Relaxed point defects in Hf5Sc2N8 (I4/mmm)

Each is one defect in a periodic cell, named by the atoms that it adds and removes. Nearby atoms may have rearranged, and its site needn't be the most stable one. Unless it was free, the lattice is the bulk crystal's, which may come from another functional.

One interstitial He atom (HeHf5N8Sc2), relaxed in r2SCAN with the lattice free:
16
Lattice="3.1978 3.1977 -4.4725 3.1978 3.1982 4.4728 3.1978 -3.1977 4.4725" pbc="T T T"
Sc 3.198 0.1 -0.07
N 4.721 1.775 -0.07
Hf 1.599 -1.499 2.167
Hf 4.796 -1.499 2.167
N 3.198 0.099 2.167
N 6.396 0.1 2.239
Hf 4.797 1.699 2.166
N 6.396 3.298 2.167
He 3.198 -3.096 4.401
N 4.873 -1.423 4.403
Sc 3.198 0.101 4.403
Hf 6.396 0.1 4.403
N 4.872 1.624 4.403
N 7.919 1.624 4.403
Hf 4.797 -1.499 6.639
N 6.396 0.1 6.566
